Relaxed surfaces of W9Mo4Sc6Li2Na (P4/mmm)

Miller indices refer to the conventional cell with roughly a = 3.2 Å, c = 42.2 Å. A slab's termination, or an adsorbate's site, needn't be the most stable one. Unless it was free, the lattice is the bulk crystal's, which may come from another functional.

A (001) slab (2 Li, 4 Mo, 1 Na, 6 Sc and 9 W atoms, net moment 2.6 μB), relaxed in r2SCAN with the first 18 atoms held:
22
Lattice="3.1797 0 0 0 3.1797 0 0 0 54.527" pbc="T T F"
Sc 0 0 12.174
Sc 1.59 1.59 14.775
Mo 0 0 16.558
Mo 1.59 1.59 18.031
W 0 0 19.648
W 1.59 1.59 21.199
W 0 0 22.793
W 1.59 1.59 24.364
W 0 0 25.948
W 1.59 1.59 27.531
W 0 0 29.102
W 1.59 1.59 30.696
W 0 0 32.247
Mo 1.59 1.59 33.864
Mo 0 0 35.337
Sc 1.59 1.59 37.12
Sc 0 0 39.721
Sc 1.59 1.59 41.998
Li 0 0 7.48
Sc 1.59 1.59 9.9
Li 0 0 44.469
Na 1.59 1.59 47.06

A (110) slab (10 Li, 20 Mo, 5 Na, 30 Sc and 45 W atoms, net moment 9 μB), relaxed in r2SCAN:
110
Lattice="4.4968 0 0 0 42.2588 0 0 0 23.8936" pbc="T T F"
Na 2.248 21.129 6.785
Sc 2.248 10.831 7.219
Sc 2.248 31.428 7.219
Sc 0 13.556 7.372
Sc 0 28.703 7.372
W 0 0 7.509
W 2.248 1.552 7.512
W 0 3.086 7.513
W 2.248 4.639 7.54
W 0 6.124 7.538
Mo 0 9.083 7.471
Sc 2.248 15.854 7.481
Li 0 18.307 7.538
Li 0 23.952 7.538
Sc 2.248 26.404 7.481
Mo 0 33.176 7.471
W 0 36.135 7.538
W 2.248 37.619 7.54
W 0 39.173 7.513
W 2.248 40.707 7.512
Mo 2.248 7.721 7.55
Mo 2.248 34.538 7.55
Sc 2.248 13.525 9.528
Na 0 21.129 9.456
Sc 2.248 28.734 9.528
Sc 0 11.063 9.576
Sc 0 15.737 9.618
Sc 0 26.522 9.618
Sc 0 31.196 9.576
W 2.248 0 9.691
W 0 1.558 9.699
W 2.248 3.107 9.698
W 0 4.679 9.718
W 2.248 6.226 9.702
Mo 0 7.837 9.698
Mo 2.248 9.326 9.659
Li 2.248 18.285 9.685
Li 2.248 23.974 9.685
Mo 2.248 32.933 9.659
Mo 0 34.421 9.698
W 2.248 36.033 9.702
W 0 37.579 9.718
W 2.248 39.152 9.698
W 0 40.701 9.699
W 0 0 11.947
W 2.248 1.563 11.947
W 0 3.11 11.947
W 2.248 4.705 11.947
W 0 6.245 11.947
Mo 2.248 7.878 11.947
Mo 0 9.358 11.947
Sc 2.248 11.079 11.947
Sc 0 13.522 11.947
Sc 2.248 15.767 11.947
Li 0 18.267 11.947
Na 2.248 21.129 11.947
Li 0 23.992 11.947
Sc 2.248 26.491 11.947
Sc 0 28.736 11.947
Sc 2.248 31.18 11.947
Mo 0 32.901 11.947
Mo 2.248 34.381 11.947
W 0 36.014 11.947
W 2.248 37.554 11.947
W 0 39.149 11.947
W 2.248 40.696 11.947
W 2.248 0 14.203
W 0 1.558 14.194
W 2.248 3.107 14.196
W 0 4.679 14.175
W 2.248 6.226 14.192
Mo 0 7.837 14.195
Mo 2.248 9.326 14.235
Li 2.248 18.285 14.208
Li 2.248 23.974 14.208
Mo 2.248 32.933 14.235
Mo 0 34.421 14.195
W 2.248 36.033 14.192
W 0 37.579 14.175
W 2.248 39.152 14.196
W 0 40.701 14.194
Sc 0 11.063 14.317
Sc 0 15.737 14.275
Sc 0 26.522 14.275
Sc 0 31.196 14.317
Sc 2.248 13.525 14.365
Na 0 21.129 14.437
Sc 2.248 28.734 14.365
Mo 2.248 7.721 16.343
Mo 2.248 34.538 16.343
W 0 0 16.385
W 2.248 1.552 16.382
W 0 3.086 16.381
W 2.248 4.639 16.354
W 0 6.124 16.356
Mo 0 9.083 16.423
Sc 2.248 15.854 16.412
Li 0 18.307 16.356
Li 0 23.952 16.356
Sc 2.248 26.404 16.412
Mo 0 33.176 16.423
W 0 36.135 16.356
W 2.248 37.619 16.354
W 0 39.173 16.381
W 2.248 40.707 16.382
Sc 0 13.556 16.522
Sc 0 28.703 16.522
Sc 2.248 10.831 16.674
Sc 2.248 31.428 16.674
Na 2.248 21.129 17.108

A (001) slab (4 Li, 8 Mo, 2 Na, 12 Sc and 18 W atoms, net moment 5.7 μB), relaxed in r2SCAN:
44
Lattice="4.4968 0 0 0 4.4968 0 0 0 57.1588" pbc="T T F"
Na 2.248 0 7.441
Li 0 0 10.025
Li 2.248 2.248 10.025
Sc 2.248 0 12.491
Sc 0 2.248 12.535
Sc 0 0 14.801
Sc 2.248 2.248 14.801
Sc 2.248 0 17.412
Sc 0 2.248 17.407
Mo 0 0 19.192
Mo 2.248 2.248 19.192
Mo 2.248 0 20.666
Mo 0 2.248 20.666
W 0 0 22.284
W 2.248 2.248 22.284
W 2.248 0 23.832
W 0 2.248 23.832
W 0 0 25.427
W 2.248 2.248 25.427
W 2.248 0 26.996
W 0 2.248 26.996
W 0 0 28.579
W 2.248 2.248 28.579
W 2.248 0 30.162
W 0 2.248 30.162
W 0 0 31.731
W 2.248 2.248 31.731
W 2.248 0 33.326
W 0 2.248 33.326
W 0 0 34.875
W 2.248 2.248 34.875
Mo 2.248 0 36.493
Mo 0 2.248 36.493
Mo 0 0 37.967
Mo 2.248 2.248 37.967
Sc 0 2.248 39.747
Sc 2.248 0 39.752
Sc 0 0 42.358
Sc 2.248 2.248 42.358
Sc 2.248 0 44.624
Sc 0 2.248 44.668
Li 0 0 47.134
Li 2.248 2.248 47.134
Na 0 2.248 49.718

A (104) slab (8 Li, 16 Mo, 4 Na, 24 Sc and 36 W atoms, net moment 11.4 μB), relaxed in r2SCAN with the first 33 atoms held:
88
Lattice="3.1797 0 0 0 44.1313 0 0 0 26.8942" pbc="T T F"
Mo 1.59 6.206 11.408
Li 0 22.753 11.407
W 0 1.188 11.558
Sc 0 12.273 11.573
W 1.59 40.324 11.715
W 0 35.35 11.878
Sc 1.59 30.226 11.996
Na 1.59 19.775 12.171
Sc 1.59 9.324 12.346
W 0 4.199 12.464
W 1.59 43.357 12.627
Sc 0 27.277 12.769
W 0 38.362 12.784
Li 0 16.796 12.935
Mo 1.59 33.343 12.934
Mo 0 7.158 13.355
W 1.59 2.256 13.54
Sc 1.59 24.638 13.635
W 0 41.382 13.693
Sc 1.59 13.995 13.752
W 1.59 36.377 13.847
Mo 0 31.475 14.032
Mo 1.59 5.289 14.452
Li 0 21.837 14.452
W 0 0.271 14.602
Sc 0 11.356 14.618
W 1.59 39.407 14.759
W 0 34.434 14.923
Sc 1.59 29.309 15.041
Na 1.59 18.858 15.216
Sc 1.59 8.407 15.391
W 0 3.283 15.509
W 1.59 42.44 15.672
Sc 1.59 27.175 7.57
W 1.59 3.991 7.673
W 0 43.129 7.816
Sc 1.59 16.076 7.928
W 1.59 38.161 7.963
Li 0 24.186 8.103
Mo 0 33.692 8.067
W 0 2.125 8.536
Sc 0 13.346 8.495
Mo 1.59 7.064 8.579
Na 1.59 20.62 8.731
W 1.59 41.285 8.685
Sc 1.59 31.271 8.783
W 0 36.3 8.817
Sc 1.59 10.369 9.213
W 0 5.106 9.421
W 1.59 0.14 9.575
W 0 39.276 9.733
Sc 0 28.432 9.842
Mo 1.59 34.283 9.94
Li 0 17.759 10.016
Mo 0 8.103 10.228
W 1.59 3.151 10.529
Sc 1.59 25.717 10.491
Sc 1.59 14.913 10.718
W 0 42.287 10.671
W 1.59 37.298 10.839
Mo 0 32.354 10.924
W 0 37.462 15.806
Li 0 15.766 15.931
Sc 0 26.464 15.923
Mo 1.59 32.456 15.929
Mo 0 6.26 16.45
W 1.59 1.308 16.597
Sc 1.59 23.806 16.649
W 0 40.463 16.754
Sc 1.59 12.952 16.851
W 1.59 35.483 16.891
Mo 0 30.566 17.108
Mo 1.59 4.317 17.403
Sc 0 10.158 17.603
W 0 43.444 17.644
W 1.59 38.459 17.801
W 0 33.538 17.918
Sc 1.59 28.385 18.239
W 0 2.437 18.487
W 1.59 41.591 18.512
Sc 1.59 7.254 18.577
W 0 36.619 18.663
Li 0 22.232 18.824
Sc 0 25.453 18.814
Mo 1.59 31.679 18.759
Na 1.59 15.565 18.928
Mo 0 4.802 19.321
Li 0 12.448 19.612

A (111) slab (10 Li, 20 Mo, 5 Na, 30 Sc and 45 W atoms, net moment 10.7 μB), relaxed in r2SCAN with the first 40 atoms held:
110
Lattice="4.4968 0 0 2.2484 42.3186 0 0 0 25.9863" pbc="T T F"
W 2.248 4.503 10.93
W 4.497 6.051 11.013
Mo 2.248 7.666 11.099
Mo 4.497 9.137 11.177
Sc 2.248 10.918 11.272
Sc 4.497 13.515 11.41
Sc 2.248 15.789 11.531
Li 4.497 18.233 11.661
Na 2.248 20.861 11.801
Li 4.497 23.489 11.94
Sc 2.248 25.932 12.07
Sc 4.497 28.206 12.191
Sc 2.248 30.804 12.33
Mo 4.497 32.584 12.424
Mo 2.248 34.055 12.503
W 4.497 35.67 12.589
W 2.248 37.218 12.671
W 4.497 38.81 12.756
W 2.248 40.379 12.839
W 4.497 41.96 12.923
W 4.497 1.223 13.007
W 2.248 2.791 13.091
W 4.497 4.384 13.176
W 2.248 5.932 13.258
Mo 4.497 7.547 13.344
Mo 2.248 9.018 13.422
Sc 4.497 10.798 13.517
Sc 2.248 13.396 13.655
Sc 4.497 15.67 13.776
Li 2.248 18.113 13.906
Na 4.497 20.741 14.046
Li 2.248 23.369 14.186
Sc 4.497 25.813 14.316
Sc 2.248 28.087 14.437
Sc 4.497 30.684 14.575
Mo 2.248 32.465 14.67
Mo 4.497 33.936 14.748
W 2.248 35.55 14.834
W 4.497 37.099 14.916
W 2.248 38.691 15.001
Li 4.497 23.995 7.392
Sc 2.249 26.378 7.554
Sc 4.497 28.63 7.676
Sc 2.248 31.344 7.659
Mo 4.497 33.084 7.985
Mo 2.248 34.45 8.126
W 4.497 36.054 8.2
W 2.248 37.546 8.284
W 4.497 39.109 8.346
W 2.248 40.652 8.433
W 4.497 42.215 8.515
W 4.497 1.461 8.598
W 2.248 3.005 8.673
W 4.497 4.573 8.775
W 2.248 6.071 8.852
Sc 4.497 10.848 8.905
Mo 4.497 7.683 8.961
Mo 2.248 9.068 8.993
Na 4.497 20.942 9.049
Sc 2.249 13.562 9.256
Sc 4.497 15.866 9.38
Li 2.248 18.284 9.506
Li 2.249 23.738 9.592
Sc 4.497 26.225 9.702
Sc 2.249 28.464 9.817
Sc 4.497 30.983 9.998
Mo 2.248 32.73 10.152
Mo 4.497 34.221 10.259
W 2.248 35.834 10.346
W 4.497 37.383 10.451
W 2.248 38.964 10.517
W 4.497 40.522 10.606
W 2.248 42.092 10.681
W 2.248 1.347 10.772
W 4.497 2.908 10.845
W 4.497 40.255 15.075
W 2.248 1.081 15.241
W 2.248 41.828 15.165
W 4.497 2.639 15.33
W 2.248 4.222 15.396
W 4.497 5.77 15.501
Mo 2.248 7.386 15.589
Mo 4.497 8.877 15.691
Sc 2.248 10.637 15.875
Sc 4.497 13.073 16.018
Sc 2.248 15.342 16.112
Li 4.497 17.894 16.279
Li 4.497 23.284 16.407
Sc 2.248 25.714 16.438
Sc 4.497 28.017 16.585
Na 2.248 20.629 16.728
Sc 2.248 30.758 16.945
Mo 4.497 32.536 16.855
Mo 2.248 33.921 16.887
W 4.497 35.532 16.995
W 2.248 37.029 17.072
W 4.497 38.597 17.174
W 2.248 40.142 17.248
W 4.497 41.707 17.33
W 4.497 0.952 17.414
W 2.248 2.496 17.499
W 4.497 4.061 17.562
W 2.248 5.553 17.645
Mo 4.497 7.162 17.717
Mo 2.249 8.524 17.859
Sc 4.497 10.295 18.167
Sc 2.248 12.941 18.23
Sc 4.497 15.304 18.302
Li 2.248 17.594 18.32
Na 4.496 19.717 19.429

A (112) slab (10 Li, 20 Mo, 5 Na, 30 Sc and 45 W atoms, net moment 8.3 μB), relaxed in r2SCAN with the first 46 atoms held:
110
Lattice="4.4968 0 0 0 42.4974 0 0 0 27.7577" pbc="T T F"
Na 2.248 20.535 11.643
W 2.248 41.784 11.643
W 0 0.861 11.811
Li 0 23.152 11.922
W 2.248 2.423 11.977
W 0 4.008 12.146
Sc 2.248 25.585 12.18
W 2.248 5.55 12.31
Sc 0 27.85 12.421
Mo 0 7.158 12.481
Mo 2.248 8.623 12.637
Sc 2.248 30.436 12.697
Sc 0 10.396 12.825
Mo 0 32.209 12.885
Mo 2.248 33.674 13.041
Sc 2.248 12.982 13.101
W 0 35.282 13.212
Sc 0 15.247 13.341
W 2.248 36.824 13.376
W 0 38.409 13.545
Li 2.248 17.68 13.6
W 2.248 39.971 13.711
Na 0 20.297 13.879
W 0 41.546 13.879
W 2.248 0.623 14.046
W 0 2.185 14.213
Li 2.248 22.914 14.157
W 2.248 3.771 14.381
Sc 0 25.347 14.416
W 0 5.312 14.545
Mo 2.248 6.92 14.717
Sc 2.248 27.612 14.657
Mo 0 8.385 14.872
Sc 0 30.198 14.932
Sc 2.248 10.158 15.061
Mo 2.248 31.971 15.121
Sc 0 12.745 15.336
Mo 0 33.436 15.277
W 2.248 35.044 15.448
Sc 2.248 15.009 15.577
W 0 36.586 15.612
Li 0 17.442 15.836
W 2.248 38.171 15.781
W 0 39.733 15.947
Na 2.248 20.059 16.115
W 2.248 41.308 16.115
Li 0 23.94 7.379
Sc 2.248 26.287 7.68
Sc 0 28.503 7.939
Sc 2.248 31.209 8.069
Mo 0 32.938 8.479
Mo 2.248 34.294 8.692
W 0 35.892 8.85
Na 0 20.887 8.971
W 2.248 37.377 9.012
W 0 38.935 9.157
W 2.248 40.472 9.323
W 0 42.03 9.486
Li 2.248 23.532 9.58
W 2.248 1.09 9.654
W 0 2.63 9.81
Sc 0 25.977 9.84
W 2.248 4.191 9.997
Sc 2.248 28.23 10.074
W 0 5.683 10.153
Mo 2.248 7.286 10.345
Sc 0 30.737 10.379
Mo 0 8.667 10.451
Sc 2.248 10.45 10.458
Mo 2.248 32.471 10.624
Mo 0 33.957 10.809
Sc 0 13.168 10.957
W 2.248 35.562 10.982
Sc 2.248 15.469 11.232
W 0 37.103 11.168
W 2.248 38.676 11.316
Li 0 17.888 11.365
W 0 40.227 11.488
W 0 0.367 16.27
W 2.248 1.918 16.441
Li 0 22.706 16.392
Sc 2.248 25.125 16.525
W 0 3.492 16.59
W 2.248 5.032 16.776
Sc 0 27.426 16.801
Mo 0 6.638 16.949
Mo 2.248 8.123 17.134
Sc 2.248 30.144 17.3
Mo 0 31.927 17.307
Sc 0 9.857 17.379
Mo 2.248 33.308 17.412
W 0 34.911 17.605
Sc 2.248 12.364 17.684
W 2.248 36.403 17.761
Sc 0 14.617 17.918
W 0 37.964 17.948
W 2.248 39.504 18.103
Li 2.248 17.062 18.178
W 0 41.062 18.272
W 2.248 0.122 18.435
W 0 1.659 18.6
W 2.248 3.217 18.745
Na 0 19.707 18.786
W 0 4.702 18.908
Mo 2.248 6.3 19.065
Mo 0 7.657 19.278
Sc 2.248 9.385 19.689
Sc 0 12.091 19.819
Sc 2.248 14.307 20.077
Li 0 16.654 20.378

A (113) slab (10 Li, 20 Mo, 5 Na, 30 Sc and 45 W atoms, net moment 8.4 μB), relaxed in r2SCAN with the first 61 atoms held:
110
Lattice="4.4968 0 0 2.2484 42.7937 0 0 0 29.6124" pbc="T T F"
Mo 2.248 8.209 11.846
W 4.497 36.687 11.837
Li 4.497 22.755 11.891
Sc 4.497 9.97 12.127
W 2.248 38.261 12.089
Sc 2.248 25.172 12.276
W 4.497 39.812 12.336
Sc 2.248 12.538 12.537
Sc 4.497 27.42 12.635
W 2.248 41.376 12.586
W 2.248 0.146 12.836
Sc 4.497 14.787 12.896
Sc 2.248 29.989 13.045
W 4.497 1.697 13.083
W 2.248 3.272 13.334
Li 2.248 17.203 13.281
Mo 4.497 31.75 13.326
W 4.497 4.803 13.579
Mo 2.248 33.204 13.558
Na 4.497 19.802 13.696
Mo 2.248 6.4 13.834
W 4.497 34.801 13.813
Mo 4.497 7.854 14.066
Li 2.248 22.401 14.111
W 2.248 36.332 14.058
Sc 2.248 9.615 14.347
W 4.497 37.907 14.309
Sc 4.497 24.817 14.497
W 2.248 39.458 14.557
Sc 4.497 12.184 14.757
W 4.497 41.022 14.806
Sc 2.248 27.066 14.855
Sc 2.248 14.433 15.116
W 2.248 42.586 15.056
W 2.248 1.343 15.303
Sc 4.497 29.635 15.265
Li 4.497 16.849 15.502
Mo 2.248 31.396 15.547
W 4.497 2.918 15.555
W 2.248 4.448 15.799
Mo 4.497 32.85 15.779
Na 2.248 19.448 15.916
W 2.248 34.447 16.034
Mo 4.497 6.045 16.054
Mo 2.248 7.5 16.286
Li 4.497 22.047 16.331
W 4.497 35.978 16.278
W 2.248 37.553 16.529
Sc 4.497 9.261 16.567
Sc 2.248 24.463 16.717
W 4.497 39.104 16.777
Sc 2.248 11.829 16.977
W 2.248 40.667 17.026
Sc 4.497 26.712 17.076
Sc 4.497 14.078 17.336
W 4.497 42.231 17.276
W 4.497 0.988 17.524
Sc 2.248 29.28 17.486
Li 2.248 16.494 17.722
W 2.248 2.563 17.775
Mo 4.497 31.041 17.767
Li 4.497 23.623 7.522
Sc 2.248 26.089 7.783
Sc 4.497 28.336 8.158
Sc 2.248 30.995 8.456
Mo 4.497 32.682 8.961
Mo 2.248 34.026 9.242
W 4.497 35.618 9.469
Li 2.248 23.402 9.624
W 2.248 37.096 9.714
W 4.497 38.64 9.945
Sc 4.497 25.693 9.958
W 2.248 40.172 10.199
Sc 2.248 27.906 10.317
W 4.497 41.723 10.448
W 4.497 0.49 10.702
Sc 4.497 30.394 10.745
W 2.248 2.029 10.943
Na 2.248 20.251 10.97
Mo 2.248 32.113 11.082
W 4.497 3.606 11.216
Mo 4.497 33.584 11.337
W 2.248 5.115 11.462
W 2.248 35.174 11.593
Mo 4.497 6.735 11.722
Mo 2.248 32.515 17.89
W 4.497 4.074 18.02
W 4.497 34.135 18.15
Mo 2.248 5.664 18.276
W 2.248 35.643 18.397
Mo 4.497 7.135 18.53
Na 4.497 19.106 18.458
W 4.497 37.221 18.67
Sc 2.248 8.845 18.857
W 2.248 38.759 18.91
W 4.497 40.32 19.164
Sc 4.497 11.313 19.28
W 2.248 41.871 19.413
W 2.248 0.609 19.667
Sc 2.248 13.515 19.683
W 4.497 2.153 19.899
W 2.248 3.63 20.145
Li 4.497 15.882 20.125
Mo 4.497 5.221 20.371
Mo 2.248 6.567 20.65
Na 2.248 18.202 21.023
Sc 4.497 8.256 21.156
Sc 2.248 10.887 21.42
Sc 4.497 13.033 21.832
Li 2.248 15.231 22.398

A (113) slab (10 Li, 20 Mo, 5 Na, 30 Sc and 45 W atoms, net moment 12.5 μB), relaxed in r2SCAN with the first 58 atoms held:
110
Lattice="4.4968 0 0 2.2484 42.7937 0 0 0 29.2268" pbc="T T F"
Sc 2.248 9.615 11.741
W 4.497 37.907 11.703
Sc 4.497 24.817 11.891
W 2.248 39.458 11.951
Sc 4.497 12.184 12.151
Sc 2.248 27.066 12.25
W 4.497 41.022 12.2
W 2.248 42.586 12.45
Sc 2.248 14.433 12.51
W 2.248 1.343 12.697
Sc 4.497 29.635 12.66
W 4.497 2.918 12.949
Li 4.497 16.849 12.896
Mo 2.248 31.396 12.941
W 2.248 4.448 13.193
Mo 4.497 32.85 13.173
Na 2.248 19.448 13.31
Mo 4.497 6.045 13.448
W 2.248 34.447 13.428
Mo 2.248 7.5 13.68
Li 4.497 22.047 13.725
W 4.497 35.978 13.672
W 2.248 37.553 13.923
Sc 4.497 9.261 13.961
Sc 2.248 24.463 14.111
W 4.497 39.104 14.171
Sc 2.248 11.829 14.371
W 2.248 40.667 14.421
Sc 4.497 26.712 14.47
Sc 4.497 14.078 14.73
W 4.497 42.231 14.67
W 4.497 0.988 14.918
Sc 2.248 29.28 14.88
Li 2.248 16.494 15.116
W 2.248 2.563 15.169
Mo 4.497 31.041 15.161
W 4.497 4.094 15.413
Mo 2.248 32.496 15.393
Na 4.497 19.093 15.531
W 4.497 34.092 15.648
Mo 2.248 5.691 15.668
Mo 4.497 7.145 15.9
Li 2.248 21.692 15.946
W 2.248 35.623 15.892
W 4.497 37.198 16.144
Sc 2.248 8.906 16.182
Sc 4.497 24.108 16.331
W 2.248 38.749 16.391
Sc 4.497 11.475 16.592
W 4.497 40.313 16.641
Sc 2.248 26.357 16.69
W 2.248 41.877 16.89
Sc 2.248 13.724 16.951
W 2.248 0.634 17.138
Sc 4.497 28.926 17.1
Li 4.497 16.14 17.336
W 4.497 2.209 17.389
Mo 2.248 30.687 17.381
Sc 4.497 25.816 7.385
Sc 2.248 28.063 7.756
Sc 4.497 30.669 8.066
Mo 2.248 32.34 8.578
Mo 4.497 33.684 8.863
Li 4.497 23.06 9.127
W 2.248 35.274 9.1
W 4.497 36.746 9.335
Sc 2.248 25.403 9.594
W 2.248 38.294 9.561
W 4.497 39.822 9.813
Sc 4.497 27.576 9.926
W 2.248 41.371 10.062
W 2.248 0.132 10.311
Sc 2.248 30.05 10.361
W 4.497 1.663 10.55
Na 4.497 19.938 10.645
Mo 4.497 31.767 10.699
W 2.248 3.222 10.817
Mo 2.248 33.241 10.956
W 4.497 4.713 11.06
W 4.497 34.83 11.215
Mo 2.248 6.317 11.337
Li 2.248 22.463 11.434
Mo 4.497 7.701 11.525
W 2.248 36.36 11.477
Mo 4.497 32.161 17.505
W 2.248 3.719 17.636
W 2.248 33.779 17.765
Mo 4.497 5.31 17.889
Na 2.248 18.625 18.008
W 4.497 35.289 18.011
Mo 2.248 6.779 18.146
Li 4.497 21.257 18.241
W 2.248 36.864 18.285
Sc 4.497 8.491 18.476
W 4.497 38.403 18.525
W 2.248 39.961 18.779
Sc 2.248 10.97 18.893
W 4.497 41.514 19.027
W 4.497 0.252 19.282
Sc 4.497 13.187 19.287
W 2.248 1.798 19.513
Li 2.248 15.549 19.735
W 4.497 3.275 19.76
Mo 2.248 4.866 19.987
Mo 4.497 6.21 20.267
Na 4.497 18.06 20.582
Sc 2.248 7.899 20.77
Sc 4.497 10.544 21.045
Sc 2.248 12.72 21.451
Li 4.497 14.975 21.952

A (114) slab (10 Li, 20 Mo, 5 Na, 30 Sc and 45 W atoms, net moment 10 μB), relaxed in r2SCAN with the first 52 atoms held:
110
Lattice="4.4968 0 0 0 43.2052 0 0 0 28.3479" pbc="T T F"
W 2.248 38.848 11.645
Mo 2.248 6.843 11.73
Sc 0 29.001 11.848
Na 2.248 18.794 11.975
W 0 40.397 11.975
Sc 0 8.588 12.101
Mo 2.248 30.745 12.219
W 2.248 41.946 12.304
Li 0 21.369 12.523
Mo 0 32.186 12.526
W 0 0.277 12.631
Sc 2.248 11.132 12.643
W 2.248 33.768 12.863
W 2.248 1.837 12.963
Sc 2.248 23.762 13.032
Sc 0 13.359 13.117
W 0 35.284 13.185
W 0 3.353 13.286
Sc 0 25.989 13.506
W 2.248 36.844 13.517
Mo 2.248 4.935 13.623
Li 2.248 15.752 13.626
W 0 38.38 13.844
Mo 0 6.375 13.929
Sc 2.248 28.533 14.047
Na 0 18.326 14.174
W 2.248 39.929 14.174
Sc 2.248 8.12 14.3
Mo 0 30.277 14.419
W 0 41.478 14.504
Li 2.248 20.901 14.722
Mo 2.248 31.718 14.725
Sc 0 10.664 14.842
W 2.248 43.014 14.831
W 0 33.3 15.062
W 0 1.369 15.162
Sc 0 23.294 15.231
Sc 2.248 12.891 15.316
W 2.248 34.816 15.385
W 2.248 2.885 15.485
Sc 2.248 25.521 15.705
W 0 36.376 15.717
Mo 0 4.467 15.822
Li 0 15.284 15.825
W 2.248 37.912 16.043
Mo 2.248 5.907 16.128
Sc 0 28.065 16.247
Na 2.248 17.858 16.373
W 0 39.461 16.373
Sc 0 7.652 16.5
Mo 2.248 29.809 16.618
W 2.248 41.01 16.703
Sc 0 30.387 7.283
Mo 2.248 31.989 7.895
Li 0 22.748 7.974
Mo 0 33.298 8.262
Sc 2.248 25.046 8.553
W 2.248 34.843 8.583
W 0 36.3 8.902
Sc 0 27.214 9.1
W 2.248 37.824 9.196
Na 0 19.579 9.376
Sc 2.248 29.548 9.525
W 0 39.342 9.528
W 2.248 40.866 9.86
Mo 0 31.238 9.974
Li 2.248 22.078 10.15
W 0 42.408 10.193
Mo 2.248 32.699 10.334
W 2.248 0.723 10.509
Sc 0 11.673 10.527
Sc 0 24.347 10.725
W 0 34.281 10.678
W 0 2.284 10.864
W 2.248 35.792 11.017
Sc 2.248 13.854 11.058
W 2.248 3.777 11.19
Sc 2.248 26.548 11.263
W 0 37.342 11.327
Li 0 16.226 11.424
Mo 0 5.382 11.535
Mo 0 31.271 16.813
Li 0 20.427 16.924
W 0 42.516 17.021
Sc 2.248 10.105 17.085
W 2.248 32.876 17.158
W 2.248 0.861 17.331
Sc 2.248 22.798 17.29
W 0 34.369 17.484
Sc 0 12.306 17.623
W 0 2.372 17.67
Sc 0 24.98 17.821
W 2.248 35.929 17.838
Mo 2.248 3.954 18.014
Li 2.248 14.575 18.198
W 0 37.45 18.155
Mo 0 5.415 18.374
W 2.248 38.992 18.488
Sc 2.248 7.104 18.823
W 0 40.516 18.82
Na 0 17.074 18.972
Sc 0 9.439 19.248
W 2.248 42.034 19.152
W 0 0.353 19.446
W 2.248 1.809 19.765
Sc 2.248 11.607 19.795
Mo 0 3.355 20.086
Li 0 13.905 20.374
Mo 2.248 4.664 20.453
Sc 0 6.266 21.065

A (114) slab (10 Li, 20 Mo, 5 Na, 30 Sc and 45 W atoms, net moment 16.9 μB), relaxed in r2SCAN with the first 70 atoms held:
110
Lattice="4.4968 0 0 0 43.2052 0 0 0 30.3789" pbc="T T F"
W 0 34.236 11.679
W 0 2.305 11.78
Sc 0 24.23 11.848
W 2.248 35.752 12.002
W 2.248 3.821 12.102
Sc 2.248 26.457 12.322
W 0 37.312 12.334
Mo 0 5.403 12.439
Li 0 16.22 12.442
Mo 2.248 6.843 12.746
W 2.248 38.848 12.661
Sc 0 29.001 12.864
Na 2.248 18.794 12.99
W 0 40.397 12.99
Sc 0 8.588 13.117
Mo 2.248 30.745 13.235
W 2.248 41.946 13.32
Li 0 21.369 13.538
Mo 0 32.186 13.542
W 0 0.277 13.647
Sc 2.248 11.132 13.658
W 2.248 33.768 13.878
W 2.248 1.837 13.979
Sc 2.248 23.762 14.047
Sc 0 13.359 14.132
W 0 35.284 14.201
W 0 3.353 14.302
Sc 0 25.989 14.522
W 2.248 36.844 14.533
Mo 2.248 4.935 14.638
Li 2.248 15.752 14.642
Mo 0 6.375 14.945
W 0 38.38 14.86
Sc 2.248 28.533 15.063
Na 0 18.326 15.189
W 2.248 39.929 15.189
Sc 2.248 8.12 15.316
Mo 0 30.277 15.434
W 0 41.478 15.519
Li 2.248 20.901 15.737
Mo 2.248 31.718 15.741
W 2.248 43.014 15.846
Sc 0 10.664 15.857
W 0 33.3 16.077
W 0 1.369 16.178
Sc 0 23.294 16.247
Sc 2.248 12.891 16.331
W 2.248 34.816 16.4
W 2.248 2.885 16.501
Sc 2.248 25.521 16.721
W 0 36.376 16.732
Mo 0 4.467 16.837
Li 0 15.284 16.841
Mo 2.248 5.907 17.144
W 2.248 37.912 17.059
Sc 0 28.065 17.262
Na 2.248 17.858 17.389
W 0 39.461 17.389
Sc 0 7.652 17.515
Mo 2.248 29.809 17.633
W 2.248 41.01 17.718
Li 0 20.433 17.936
Mo 0 31.25 17.94
W 0 42.546 18.045
Sc 2.248 10.196 18.057
W 2.248 32.832 18.277
W 2.248 0.901 18.377
Sc 0 12.423 18.531
W 0 34.348 18.599
W 0 2.417 18.7
Sc 0 25.472 7.392
Sc 2.248 27.686 7.884
Sc 0 30.254 8.323
Mo 2.248 31.895 8.918
Li 0 22.635 8.981
Mo 0 33.225 9.273
Sc 2.248 24.935 9.581
W 2.248 34.802 9.583
W 0 36.266 9.906
Sc 0 27.089 10.028
W 2.248 37.801 10.215
Na 0 19.499 10.387
W 0 39.32 10.548
Sc 2.248 29.524 10.588
W 2.248 40.866 10.877
Mo 0 31.219 11.012
W 0 42.417 11.207
Li 2.248 21.927 11.266
Mo 2.248 32.676 11.342
W 2.248 0.741 11.519
W 2.248 35.912 18.86
Mo 2.248 3.977 19.037
Li 2.248 14.726 19.113
W 0 37.441 19.172
Mo 0 5.434 19.367
W 2.248 38.992 19.502
Sc 2.248 7.129 19.791
W 0 40.538 19.83
Na 0 17.154 19.992
W 2.248 42.057 20.164
Sc 0 9.564 20.351
W 0 0.387 20.473
W 2.248 1.851 20.796
Sc 2.248 11.718 20.797
Mo 0 3.428 21.106
Li 0 14.018 21.398
Mo 2.248 4.758 21.461
Sc 0 6.399 22.056
Sc 2.248 8.967 22.495
Sc 0 11.181 22.987
